Relaxed crystal structures

CoGe53 (F-43m), relaxed in r2SCAN:
{"group": "F-43m", "cell": {"a": 16.993}, "sites": [["Co", "4a", 0, 0, 0], ["Ge", "4c", 0.25, 0.25, 0.25], ["Ge", "16e", 0.3333, 0.3333, 0.3333], ["Ge", "16e", 0.5832, 0.5832, 0.5832], ["Ge", "16e", 0.6666, 0.6666, 0.6666], ["Ge", "16e", 0.9207, 0.9207, 0.9207], ["Ge", "24f", 0.333, 0, 0], ["Ge", "24g", 0.5835, 0.25, 0.25], ["Ge", "48h", 0.0834, 0.0834, 0.2497], ["Ge", "48h", 0.1657, 0.1657, 0.9996]]}

ReGe53 (F-43m), relaxed in r2SCAN:
{"group": "F-43m", "cell": {"a": 17.025}, "sites": [["Re", "4a", 0, 0, 0], ["Ge", "4c", 0.25, 0.25, 0.25], ["Ge", "16e", 0.3333, 0.3333, 0.3333], ["Ge", "16e", 0.5832, 0.5832, 0.5832], ["Ge", "16e", 0.6666, 0.6666, 0.6666], ["Ge", "16e", 0.9181, 0.9181, 0.9181], ["Ge", "24f", 0.3332, 0, 0], ["Ge", "24g", 0.5836, 0.25, 0.25], ["Ge", "48h", 0.0834, 0.0834, 0.2501], ["Ge", "48h", 0.1667, 0.1667, 0.0002]]}

MnGe53 (F-43m), relaxed in r2SCAN:
{"group": "F-43m", "cell": {"a": 17.037}, "sites": [["Mn", "4a", 0, 0, 0], ["Ge", "4c", 0.25, 0.25, 0.25], ["Ge", "16e", 0.3333, 0.3333, 0.3333], ["Ge", "16e", 0.5832, 0.5832, 0.5832], ["Ge", "16e", 0.6666, 0.6666, 0.6666], ["Ge", "16e", 0.9167, 0.9167, 0.9167], ["Ge", "24f", 0.3331, 0, 0], ["Ge", "24g", 0.5834, 0.25, 0.25], ["Ge", "48h", 0.0833, 0.0833, 0.2497], ["Ge", "48h", 0.1665, 0.1665, 0.9996]]}

NiGe53 (F-43m), relaxed in r2SCAN:
{"group": "F-43m", "cell": {"a": 16.986}, "sites": [["Ni", "4a", 0, 0, 0], ["Ge", "4c", 0.25, 0.25, 0.25], ["Ge", "16e", 0.3333, 0.3333, 0.3333], ["Ge", "16e", 0.5832, 0.5832, 0.5832], ["Ge", "16e", 0.6666, 0.6666, 0.6666], ["Ge", "16e", 0.922, 0.922, 0.922], ["Ge", "24f", 0.333, 0, 0], ["Ge", "24g", 0.5836, 0.25, 0.25], ["Ge", "48h", 0.0834, 0.0834, 0.2495], ["Ge", "48h", 0.1654, 0.1654, 0.9996]]}

CuGe53 (F-43m), relaxed in r2SCAN:
{"group": "F-43m", "cell": {"a": 17.004}, "sites": [["Cu", "4a", 0, 0, 0], ["Ge", "4c", 0.25, 0.25, 0.25], ["Ge", "16e", 0.3333, 0.3333, 0.3333], ["Ge", "16e", 0.5832, 0.5832, 0.5832], ["Ge", "16e", 0.6667, 0.6667, 0.6667], ["Ge", "16e", 0.9204, 0.9204, 0.9204], ["Ge", "24f", 0.3329, 0, 0], ["Ge", "24g", 0.5834, 0.25, 0.25], ["Ge", "48h", 0.0834, 0.0834, 0.2494], ["Ge", "48h", 0.1656, 0.1656, 0.9992]]}

TiGe53 (F-43m), relaxed in r2SCAN:
{"group": "F-43m", "cell": {"a": 17.057}, "sites": [["Ti", "4a", 0, 0, 0], ["Ge", "4c", 0.25, 0.25, 0.25], ["Ge", "16e", 0.3333, 0.3333, 0.3333], ["Ge", "16e", 0.5833, 0.5833, 0.5833], ["Ge", "16e", 0.6666, 0.6666, 0.6666], ["Ge", "16e", 0.9148, 0.9148, 0.9148], ["Ge", "24f", 0.3333, 0, 0], ["Ge", "24g", 0.5834, 0.25, 0.25], ["Ge", "48h", 0.0833, 0.0833, 0.25], ["Ge", "48h", 0.1672, 0.1672, 0.9998]]}

RuGe53 (F-43m), relaxed in r2SCAN:
{"group": "F-43m", "cell": {"a": 17.002}, "sites": [["Ru", "4a", 0, 0, 0], ["Ge", "4c", 0.25, 0.25, 0.25], ["Ge", "16e", 0.3333, 0.3333, 0.3333], ["Ge", "16e", 0.5832, 0.5832, 0.5832], ["Ge", "16e", 0.6665, 0.6665, 0.6665], ["Ge", "16e", 0.9191, 0.9191, 0.9191], ["Ge", "24f", 0.3332, 0, 0], ["Ge", "24g", 0.5836, 0.25, 0.25], ["Ge", "48h", 0.0835, 0.0835, 0.25], ["Ge", "48h", 0.1663, 0.1663, 0.0003]]}

RuGe53 (F-43m), relaxed in r2SCANh:
{"group": "F-43m", "cell": {"a": 16.953}, "sites": [["Ru", "4a", 0, 0, 0], ["Ge", "4c", 0.25, 0.25, 0.25], ["Ge", "16e", 0.3333, 0.3333, 0.3333], ["Ge", "16e", 0.5832, 0.5832, 0.5832], ["Ge", "16e", 0.6666, 0.6666, 0.6666], ["Ge", "16e", 0.919, 0.919, 0.919], ["Ge", "24f", 0.3332, 0, 0], ["Ge", "24g", 0.5836, 0.25, 0.25], ["Ge", "48h", 0.0835, 0.0835, 0.25], ["Ge", "48h", 0.1662, 0.1662, 0.0003]]}
